Relaxed surfaces of InCrTeO6 (P321)

Miller indices refer to the conventional cell with roughly a = 8.6 Å, c = 4.7 Å. A slab's termination, or an adsorbate's site, needn't be the most stable one. Unless it was free, the lattice is the bulk crystal's, which may come from another functional.

A (10-11) slab (9 Cr, 9 In, 54 O and 9 Te atoms, net moment 9 μB), relaxed in r2SCAN+rVV10+U with the first 33 atoms held:
81
Lattice="8.6777 0 0 4.3388 8.8532 0 0 0 26.2568" pbc="T T F"
O 8.621 4.168 10.955
O 5.738 8.158 11.143
O 11.616 8.159 11.142
O 2.939 4.21 11.224
O 5.738 4.212 11.223
Cr 6.039 6.185 11.183
O 8.621 8.201 11.41
In 2.758 0.893 11.722
O 1.241 2.234 12.371
Cr 9.997 4.245 12.391
O 4.34 2.153 12.505
Te 4.339 4.074 12.532
O 7.167 1.838 12.618
O 4.608 5.978 12.583
O 10.084 6.216 12.646
O 7.328 6.133 12.698
Te 8.678 7.422 13.169
In 11.84 7.422 13.169
O 7.328 8.71 13.64
O 2.828 4.153 13.72
O 10.084 8.627 13.692
O 0.27 0.013 13.755
Te 8.678 1.916 13.806
O 8.679 3.837 13.833
Cr 5.658 1.745 13.948
O 5.58 3.757 13.967
In 7.097 5.097 14.617
O 8.621 6.642 14.928
O 1.399 1.779 15.115
O 7.277 1.78 15.114
O 5.738 6.686 15.195
O 11.616 6.684 15.197
Cr 6.039 8.659 15.155
O 5.654 2.153 7.05
O 5.882 5.509 7.007
O 2.854 1.764 7.241
O 8.587 5.789 7.518
Cr 5.983 3.916 7.555
In 7.039 7.175 7.883
O 5.607 8.649 8.341
Te 4.356 1.603 8.368
O 8.712 8.535 8.369
Cr 1.466 1.791 8.551
O 10.135 3.794 8.639
O 11.532 8.153 8.635
O 4.532 3.592 8.662
O 7.354 3.654 8.742
Te 8.723 5.001 9.213
In 3.157 5.011 9.323
O 2.92 1.674 9.735
O 4.684 6.388 9.699
O 5.621 1.322 9.812
O 8.699 1.387 9.838
O 7.353 6.238 9.765
O 10.128 6.18 9.76
Te 4.313 8.303 9.798
Cr 10.037 8.166 9.908
In 7.096 2.605 10.688
O 4.381 1.806 15.405
In 2.816 3.339 15.724
O 4.435 4.625 16.441
O 9.972 4.665 16.373
Cr 10.046 6.645 16.445
Te 4.312 6.536 16.538
O 7.36 8.61 16.531
O 7.263 4.299 16.592
O 4.665 8.448 16.638
O 10.086 8.669 16.755
In 7.478 1.02 17.08
Te 4.305 1.064 17.231
O 3.095 2.43 17.594
O 11.536 6.612 17.707
O 5.8 2.19 17.82
O 8.878 2.333 17.794
Cr 5.814 4.173 17.813
Te 8.744 4.214 17.906
O 8.805 6.25 17.871
O 5.589 6.192 18.017
In 7.191 7.445 18.274
O 3.981 0.177 18.902
O 7.219 4.302 19.09

A (30-32) slab (18 Cr, 18 In, 108 O and 18 Te atoms, net moment 18 μB), relaxed in r2SCAN+rVV10+U:
162
Lattice="8.6777 0 0 0 20.5676 0 0 0 25.4663" pbc="T T F"
O 2.698 20.265 7.104
O 2.884 6.288 7.329
O 1.202 15.503 8.046
O 4.518 1.71 8.066
O 1.426 2.001 8.145
O 4.5 8.475 8.064
O 1.385 8.44 8.248
Te 4.261 20.391 8.21
O 7.468 1.909 8.284
O 3.732 15.107 8.349
Cr 1.353 20.564 8.417
O 1.432 4.508 8.532
Te 4.276 6.691 8.499
In 2.594 17.01 8.46
In 3.213 3.206 8.551
In 2.814 9.875 8.619
Cr 1.897 13.998 8.628
O 1.153 18.574 8.576
Te 0.015 3.233 8.726
O 7.47 4.639 8.735
O 4.69 4.781 8.669
Cr 1.441 6.69 8.665
O 4.336 11.442 8.707
O 1.435 11.574 8.71
O 4.232 18.351 8.706
O 7.191 11.36 8.859
O 7.111 18.121 8.912
O 2.85 0.08 9.579
O 5.885 6.745 9.579
O 0.172 13.568 9.611
Cr 5.596 11.693 9.832
O 5.723 13.719 9.765
O 5.536 20.249 9.787
O 8.63 20.381 9.813
O 2.977 6.714 9.873
O 8.663 6.888 10.041
Te 0.025 11.667 9.991
Te 8.564 18.456 10.044
Cr 6.103 4.819 10.117
In 7.16 8.418 10.094
Cr 5.604 18.323 10.12
In 6.992 1.139 10.246
O 2.911 13.628 10.188
Te 4.305 14.971 10.183
In 7.474 15.004 10.222
O 5.721 16.268 10.221
O 5.594 9.766 10.353
O 8.675 2.768 10.529
O 5.742 2.898 10.533
O 0.038 9.78 10.487
O 3.011 16.398 10.492
O 0.221 16.572 10.453
O 2.932 2.93 10.64
O 2.871 9.505 10.715
O 7.234 12.017 11.226
O 1.333 18.59 11.362
O 7.185 18.583 11.38
O 1.258 11.658 11.525
O 4.488 11.682 11.488
O 4.632 4.895 11.553
O 1.407 5.12 11.628
O 7.335 5.068 11.683
O 4.277 18.691 11.663
In 2.77 20.229 11.662
Te 4.385 3.019 11.902
Cr 1.375 3.145 11.858
Te 0.011 6.415 11.937
Te 4.373 9.793 11.851
Cr 1.662 16.685 11.863
In 3.155 6.371 12.016
Cr 1.337 9.708 11.981
O 4.395 1.105 12.138
O 7.316 7.752 12.132
O 4.364 14.578 12.065
O 1.345 1.154 12.162
O 1.406 7.708 12.222
O 4.601 7.91 12.174
In 2.79 12.994 12.208
O 1.42 14.746 12.314
O 7.291 14.672 12.324
O 7.247 0.778 12.355
O 2.908 3.317 13.113
O 2.953 9.99 13.145
O 5.76 9.915 13.155
O 5.745 16.954 13.246
O 5.683 2.941 13.305
O 0.056 2.989 13.331
In 7.129 11.668 13.261
O 0.262 16.751 13.294
O 2.977 16.91 13.336
O 0.026 10.084 13.404
Cr 5.675 14.954 13.487
Te 4.349 18.248 13.531
In 7.493 18.29 13.453
Cr 5.715 0.95 13.61
Te 0.047 1.075 13.566
Cr 6.002 7.977 13.607
Te 0.033 14.868 13.618
In 7.108 4.433 13.805
O 8.615 5.971 13.805
O 5.746 19.542 13.84
O 2.996 19.594 13.784
O 5.597 13.004 13.944
O 0.292 19.766 13.915
O 0.148 12.98 13.981
O 2.845 6.08 14.089
O 5.671 6.071 14.106
O 2.895 12.644 14.243
O 7.272 1.165 14.827
O 7.209 15.157 14.753
O 1.404 1.195 14.934
O 4.337 1.328 14.939
O 4.561 8.09 15.016
O 7.355 8.259 14.976
O 4.377 14.883 14.981
O 1.256 14.896 15.115
In 2.653 2.955 15.221
O 1.384 8.394 15.248
In 3.136 9.659 15.247
Cr 1.265 6.34 15.348
Te 8.644 9.69 15.286
O 7.248 11.031 15.281
Te 4.226 6.206 15.425
In 2.821 16.244 15.374
O 4.323 17.774 15.427
Cr 1.763 19.842 15.352
Te 4.365 12.995 15.478
Cr 1.258 12.969 15.637
O 7.316 17.948 15.595
O 4.29 4.281 15.656
O 1.198 4.414 15.682
O 1.385 10.942 15.704
O 7.187 4.014 15.888
O 4.512 11.094 15.86
O 1.544 17.916 15.888
O 2.772 6.542 16.557
O 2.853 13.303 16.61
Te 4.354 0.861 16.741
O 3.132 20.021 16.732
O 8.572 6.31 16.763
Cr 6.236 10.663 16.842
O 5.774 13.09 16.76
O 8.675 13.22 16.762
In 7.153 14.786 16.849
Cr 5.779 17.971 16.802
O 0.352 19.882 16.799
In 7.551 0.887 16.917
O 5.493 6.088 16.892
O 5.77 20.153 16.932
In 6.934 7.651 17.007
Te 8.614 17.971 16.971
Cr 5.691 4.097 17.052
O 8.07 9.554 17.119
O 3.129 2.185 17.184
O 5.724 16.223 17.219
O 5.765 2.092 17.324
Te 8.599 4.27 17.257
O 0.179 2.384 17.4
O 5.542 9.157 17.422
O 0.158 16.186 17.405
O 7.221 18.376 18.139
O 7.037 4.394 18.364

A (11-21) slab (12 Cr, 12 In, 72 O and 12 Te atoms, net moment 11.9 μB), relaxed in r2SCAN+rVV10+U with the first 42 atoms held:
108
Lattice="9.8592 0 0 -1.5974 9.729 0 0 0 26.8549" pbc="T T F"
O 2.685 2.008 11.212
O -0.762 5.255 11.213
O 5.076 8.597 11.377
In 7.226 4.279 11.468
In 3.051 7.824 11.468
O 1.224 6.684 11.724
In 0.83 0.977 11.765
O 5.168 3.627 11.851
O 8.756 0.116 11.968
Cr 4.493 1.761 12.004
Cr 1.01 4.719 12.004
Cr 6.715 7.907 12.284
O 6.194 5.989 12.373
O 2.315 9.599 12.377
O 0.266 2.936 12.506
Te 4.443 5.232 12.628
O 6.334 1.306 12.681
O 8.619 7.53 12.749
O 2.742 4.382 12.924
O 3.768 6.896 13.321
O 7.661 3.778 13.534
O 1.49 0.339 13.682
O 0.263 5.046 13.845
O 3.812 1.866 13.878
O 6.102 8.49 14.085
Te 3.318 0.037 14.199
Te -0.473 3.313 14.239
O 4.906 4.624 14.394
O 1.46 7.871 14.395
O 8.895 1.484 14.559
In 6.87 0.711 14.65
In -0.412 6.895 14.65
In 3.051 3.593 14.946
O 3.445 9.3 14.905
O 7.389 6.243 15.033
O 1.118 2.732 15.15
Cr 6.715 4.377 15.186
Cr 3.232 7.335 15.186
Cr 0.674 0.794 15.466
O 6.134 2.486 15.559
O 8.415 8.605 15.555
O 2.487 5.552 15.688
O 1.537 8.202 7.203
O 5.177 4.781 7.271
O 3.997 9.522 7.387
O 7.609 6.429 7.47
Te 7.048 4.633 7.69
O 1.612 3.365 7.782
O 6.933 2.495 7.945
Te 3.227 7.929 7.992
O -1.099 9.193 8.039
O 2.836 6.038 8.139
In 5.052 1.619 8.35
In 0.838 5.186 8.449
O 8.863 4.051 8.461
O 2.924 1.026 8.575
O 4.954 7.279 8.574
In 7.04 8.108 8.563
Cr 0.502 8.898 8.728
Cr 8.591 2.199 8.9
Cr 4.518 5.282 8.994
O 4.007 3.337 9.164
O 0.048 6.977 9.179
O 7.921 0.321 9.317
Te 2.217 2.629 9.409
O 6.401 4.856 9.504
O 2.46 8.491 9.59
O 0.496 1.804 9.763
O 1.62 4.299 10.223
O 5.446 1.14 10.37
O 7.523 7.438 10.518
O 7.883 2.431 10.658
O -0.03 8.98 10.664
O 3.922 5.902 10.882
Te -0.503 7.153 11.026
Te 7.169 0.673 11.062
Te 6.671 7.834 15.794
O 2.563 0.395 15.938
O 8.549 3.91 15.87
O 4.969 6.985 16.051
O 5.994 9.498 16.494
O 0.033 6.383 16.681
O 3.732 2.863 16.818
O 2.517 7.665 17.036
O 6.03 4.499 17.085
O 0.028 1.412 17.164
Te 5.598 2.635 17.459
Te 1.758 5.925 17.469
O 7.159 7.224 17.546
O 5.287 0.71 17.701
O 1.265 4.075 17.722
In 1.81 9.506 17.793
In 9.022 3.468 17.966
In 5.221 6.31 18.089
O 7.301 2.15 18.15
Cr 7.107 0.009 18.345
Cr -0.896 6.827 18.303
O 3.361 5.283 18.37
O -0.19 8.849 18.449
Cr 2.943 3.323 18.479
Te 0.503 0.771 18.838
O 2.394 1.415 18.81
O 8.381 5.244 18.792
O 4.821 8.16 18.894
O 0.907 6.576 19.003
O 4.74 3.055 19.088
O 7.226 9.541 19.289
O 0.039 2.362 19.664

A (10-10) slab (6 Cr, 6 In, 36 O and 6 Te atoms, net moment 6 μB), relaxed in r2SCAN+rVV10+U with the first 23 atoms held:
54
Lattice="4.68 0 0 0 8.6777 0 0 0 28.695" pbc="T T F"
O 3.349 1.4 11.396
O 3.349 7.279 11.398
O 3.599 4.395 11.502
O 1.081 5.689 12.249
O 1.26 8.408 12.178
O 1.081 2.932 12.347
In 0 1.177 13.094
Te 0 4.339 13.094
Cr 2.34 6.977 13.094
O 3.599 2.932 13.841
O 3.599 5.689 13.938
O 3.419 8.408 14.01
O 1.081 4.395 14.685
O 1.331 1.4 14.792
O 1.331 7.279 14.79
Cr 2.34 3.02 15.379
Te 2.37 0 15.599
In 0 5.92 15.832
O 3.419 1.511 16.16
O 3.349 4.338 16.488
O 3.419 7.436 16.627
O 1.26 3.098 17.076
O 1.331 8.677 17.215
O 1.126 0.023 7.257
O 0.988 3.093 7.262
O 1.267 5.91 7.268
Cr 2.005 7.406 7.944
Te 2.237 4.338 7.986
In 0.069 1.534 8.328
O 3.348 5.943 8.607
O 3.285 8.644 8.928
O 3.336 2.979 9.05
O 1.183 7.457 9.634
O 1.351 4.379 9.698
O 1.237 1.499 10.077
In 4.598 5.868 10.305
Te 2.322 0.008 10.609
Cr 2.337 3.025 10.769
O 1.247 5.842 17.549
In 0.034 1.57 17.865
Te 2.314 4.342 18.107
Cr 2.326 7.341 18.305
O 3.385 2.923 18.875
O 3.376 5.761 18.863
O 3.615 0.001 18.971
O 1.355 4.097 19.747
O 1.073 1.345 19.895
O 1.173 7.278 19.903
Cr 2.623 2.713 20.641
In 4.62 5.48 20.598
Te 4.606 8.654 20.575
O 3.514 1.217 21.457
O 3.528 4.017 21.478
O 4.006 7.247 21.64

A (10-10) slab (6 Cr, 6 In, 36 O and 6 Te atoms, net moment 6 μB), relaxed in r2SCAN+rVV10+U:
54
Lattice="4.68 0 0 0 8.6777 0 0 0 28.9208" pbc="T T F"
O 1.18 7.569 7.134
O 1.484 4.37 7.373
O 1.396 1.573 7.478
In 0.26 5.877 7.997
Te 2.173 0.038 8.228
Cr 2.227 3.08 8.388
O 3.319 7.252 8.855
O 3.388 1.372 8.95
O 3.645 4.419 9.073
O 1.253 8.419 9.852
O 1.083 2.909 9.958
O 1.111 5.695 9.951
In 4.632 1.184 10.704
Te 4.665 4.326 10.695
Cr 2.379 6.968 10.703
O 3.569 2.928 11.435
O 3.594 5.675 11.553
O 3.439 8.39 11.628
O 1.051 4.353 12.302
O 1.326 1.379 12.398
O 1.36 7.247 12.394
Cr 2.324 3.001 12.989
Te 2.37 8.661 13.208
In 0.006 5.9 13.44
O 3.419 1.498 13.765
O 3.342 4.32 14.095
O 3.429 7.421 14.233
O 1.251 3.082 14.688
O 1.339 8.659 14.827
O 1.261 5.837 15.156
In 4.674 1.561 15.481
Te 2.309 4.322 15.713
Cr 2.356 7.339 15.932
O 3.319 2.907 16.528
O 3.354 5.717 16.524
O 3.629 0.014 16.619
O 1.24 4.052 17.293
O 1.085 1.337 17.369
O 1.111 7.267 17.486
Cr 2.301 2.631 18.22
In 0.048 5.524 18.217
Te 0.014 8.666 18.226
O 3.567 1.356 18.972
O 3.598 7.248 18.963
O 3.427 4.08 19.069
O 1.035 0.081 19.848
O 1.292 5.713 19.971
O 1.359 2.915 20.064
Cr 2.452 7.42 20.532
Te 2.507 4.378 20.693
In 4.419 1.538 20.925
O 3.284 5.912 21.444
O 3.196 0.031 21.55
O 3.498 3.23 21.786

A (30-32) slab (27 Cr, 27 In, 162 O and 27 Te atoms, net moment 27 μB), relaxed in r2SCAN+rVV10+U with the first 89 atoms held:
243
Lattice="8.6777 0 0 0 20.5676 0 0 0 30.5963" pbc="T T F"
O 4.34 1.092 12.244
O 1.399 14.745 12.299
O 7.277 14.744 12.3
O 7.167 0.804 12.416
O 2.828 3.288 13.05
O 0.001 3 13.222
O 2.939 9.916 13.166
O 5.738 9.915 13.168
O 0.27 16.74 13.292
O 5.745 16.987 13.308
O 5.58 2.947 13.369
O 8.621 10.009 13.422
In 7.097 11.585 13.429
Cr 5.658 15.003 13.438
O 2.989 16.915 13.375
Te 0 1.111 13.567
Cr 6.039 7.987 13.588
Te 0 14.863 13.61
Te 4.339 18.27 13.588
In 7.501 18.27 13.588
Cr 5.658 0.97 13.738
In 7.097 4.388 13.747
O 8.621 5.964 13.754
O 5.58 13.026 13.808
O 2.989 19.626 13.802
O 5.745 19.554 13.868
O 0.27 19.8 13.884
O 2.939 6.057 14.01
O 5.738 6.059 14.009
O 0.001 12.973 13.954
O 2.828 12.685 14.126
O 7.167 15.169 14.76
O 1.399 1.228 14.878
O 7.277 1.23 14.876
O 4.34 14.882 14.932
O 4.608 8.054 15.002
O 1.406 8.3 15.018
O 4.282 1.323 15.132
In 2.758 2.899 15.139
Cr 1.319 6.317 15.148
O 7.328 8.229 15.085
O 1.241 14.828 15.079
Te 4.339 6.176 15.32
Te 0 9.584 15.298
In 3.162 9.584 15.298
Te 4.339 12.992 15.277
Cr 1.7 19.868 15.298
Cr 1.319 12.851 15.448
O 1.241 4.34 15.518
O 7.328 10.939 15.512
In 2.758 16.269 15.457
O 4.282 17.845 15.464
O 1.406 10.868 15.578
O 4.608 11.114 15.594
O 4.34 4.286 15.664
O 1.399 17.94 15.719
O 7.277 17.938 15.72
O 7.167 3.999 15.836
O 2.828 6.483 16.47
O 0.001 6.195 16.642
O 2.939 13.111 16.586
O 5.738 13.109 16.588
O 0.27 19.935 16.712
O 5.745 20.181 16.728
O 5.58 6.142 16.789
O 8.621 13.204 16.842
In 7.097 14.78 16.849
O 2.989 20.11 16.795
Cr 5.658 18.198 16.858
Te 4.339 0.897 17.008
In 7.501 0.897 17.008
Te 0 4.305 16.987
Cr 6.039 11.181 17.008
Te 0 18.057 17.03
O 2.989 2.253 17.222
Cr 5.658 4.165 17.158
In 7.097 7.583 17.167
O 8.621 9.159 17.174
O 5.58 16.221 17.228
O 5.745 2.181 17.288
O 0.27 2.427 17.304
O 2.939 9.252 17.43
O 5.738 9.253 17.429
O 0.001 16.167 17.374
O 2.828 15.88 17.546
O 7.167 18.364 18.18
O 1.399 4.423 18.298
O 7.277 4.424 18.296
O 4.34 18.076 18.352
O 2.683 20.224 7.134
O 2.867 6.279 7.284
O 4.488 1.699 8.057
O 1.389 1.978 8.112
O 4.483 8.473 8.052
O 1.156 15.504 8.06
O 1.372 8.437 8.216
Te 4.244 20.378 8.244
O 7.424 1.868 8.274
O 3.717 15.15 8.316
Cr 1.333 20.544 8.436
In 3.17 3.188 8.515
O 1.387 4.489 8.484
Te 4.263 6.68 8.453
In 2.555 17.025 8.479
O 4.653 4.765 8.648
Cr 1.418 6.684 8.612
In 2.781 9.88 8.636
Cr 1.847 13.99 8.608
O 1.121 18.573 8.613
Te 8.646 3.205 8.673
O 7.422 4.614 8.693
O 4.315 11.436 8.727
O 1.392 11.564 8.756
O 4.216 18.356 8.759
O 7.162 11.358 8.898
O 7.094 18.143 8.968
O 2.827 0.086 9.602
O 5.855 6.727 9.564
O 0.158 13.561 9.653
O 2.955 6.712 9.818
O 5.72 13.726 9.753
O 5.507 20.264 9.84
Cr 5.571 11.692 9.86
O 8.624 20.383 9.856
O 8.632 6.88 9.987
Cr 6.069 4.793 10.09
In 7.126 8.417 10.078
Te 8.658 11.659 10.05
O 2.923 13.627 10.114
Te 4.305 14.992 10.141
Te 8.547 18.461 10.106
In 7.476 15.034 10.202
O 5.718 16.281 10.22
Cr 5.591 18.339 10.182
In 6.991 1.122 10.286
O 5.564 9.764 10.367
O 8.634 2.762 10.48
O 0.019 9.758 10.5
O 3.001 16.394 10.488
O 0.231 16.578 10.467
O 2.92 2.887 10.604
O 5.729 2.869 10.555
O 2.842 9.483 10.729
O 7.207 11.974 11.307
O 1.342 18.585 11.389
O 4.608 4.864 11.532
O 4.435 11.671 11.497
O 7.187 18.572 11.457
O 1.4 5.105 11.569
O 7.317 5.059 11.643
O 1.237 11.63 11.563
O 4.262 18.687 11.706
In 2.745 20.226 11.691
Cr 1.339 3.117 11.788
Te 4.349 2.983 11.894
Te 0.005 6.392 11.873
In 3.162 6.375 11.924
Te 4.343 9.785 11.864
Cr 1.676 16.686 11.888
Cr 1.309 9.676 12.002
O 4.342 14.597 12.024
O 1.277 1.146 12.128
O 7.329 7.744 12.11
In 2.747 13.024 12.091
O 1.406 7.673 12.168
O 4.624 7.902 12.167
O 4.625 11.266 18.429
O 1.406 11.495 18.428
In 2.747 6.144 18.505
O 7.33 11.423 18.486
O 1.277 18.022 18.468
O 4.342 4.571 18.572
Cr 1.309 9.492 18.594
Cr 1.676 2.482 18.709
Te 4.343 9.383 18.732
Te 0.005 12.776 18.723
In 3.162 12.793 18.672
Te 4.35 16.185 18.703
Cr 1.339 16.051 18.808
O 4.262 0.48 18.89
In 2.745 19.51 18.905
O 1.237 7.538 19.033
O 1.4 14.063 19.028
O 7.316 14.109 18.953
O 7.186 0.596 19.14
O 4.434 7.497 19.099
O 4.607 14.304 19.065
O 1.341 0.582 19.207
O 7.208 7.194 19.29
O 2.842 9.686 19.867
O 2.921 16.281 19.992
O 5.73 16.298 20.04
O 0.232 2.59 20.129
O 3.003 2.772 20.108
O 0.02 9.411 20.096
O 8.635 16.407 20.117
O 5.564 9.404 20.229
In 6.991 18.045 20.311
Cr 5.591 0.829 20.414
O 5.719 2.887 20.376
In 7.476 4.135 20.394
Te 8.547 0.707 20.491
Te 4.305 4.176 20.455
O 2.923 5.54 20.483
Te 8.658 7.51 20.547
In 7.126 10.751 20.517
Cr 6.067 14.374 20.508
O 8.632 12.288 20.609
Cr 5.572 7.476 20.736
O 8.623 19.353 20.742
O 5.72 5.441 20.843
O 2.955 12.457 20.779
O 5.507 19.472 20.757
O 0.158 5.607 20.944
O 5.853 12.44 21.03
O 2.826 19.081 20.994
O 7.095 1.025 21.629
O 7.163 7.811 21.7
O 4.217 0.81 21.839
O 1.391 7.605 21.841
O 4.316 7.731 21.87
O 4.654 14.404 21.949
O 7.423 14.552 21.903
Te 8.646 15.962 21.923
O 1.122 0.595 21.983
Cr 1.846 5.176 21.989
In 2.781 9.287 21.96
Cr 1.418 12.483 21.983
In 2.556 2.142 22.117
Te 4.263 12.487 22.146
O 1.387 14.678 22.11
In 3.17 15.98 22.081
Cr 1.333 19.19 22.16
O 3.717 4.016 22.28
O 7.423 17.299 22.322
O 1.372 10.732 22.378
Te 4.243 19.357 22.351
O 1.156 3.662 22.536
O 4.479 10.694 22.545
O 1.389 17.189 22.486
O 4.488 17.469 22.538
O 2.864 12.892 23.311
O 2.684 19.51 23.462
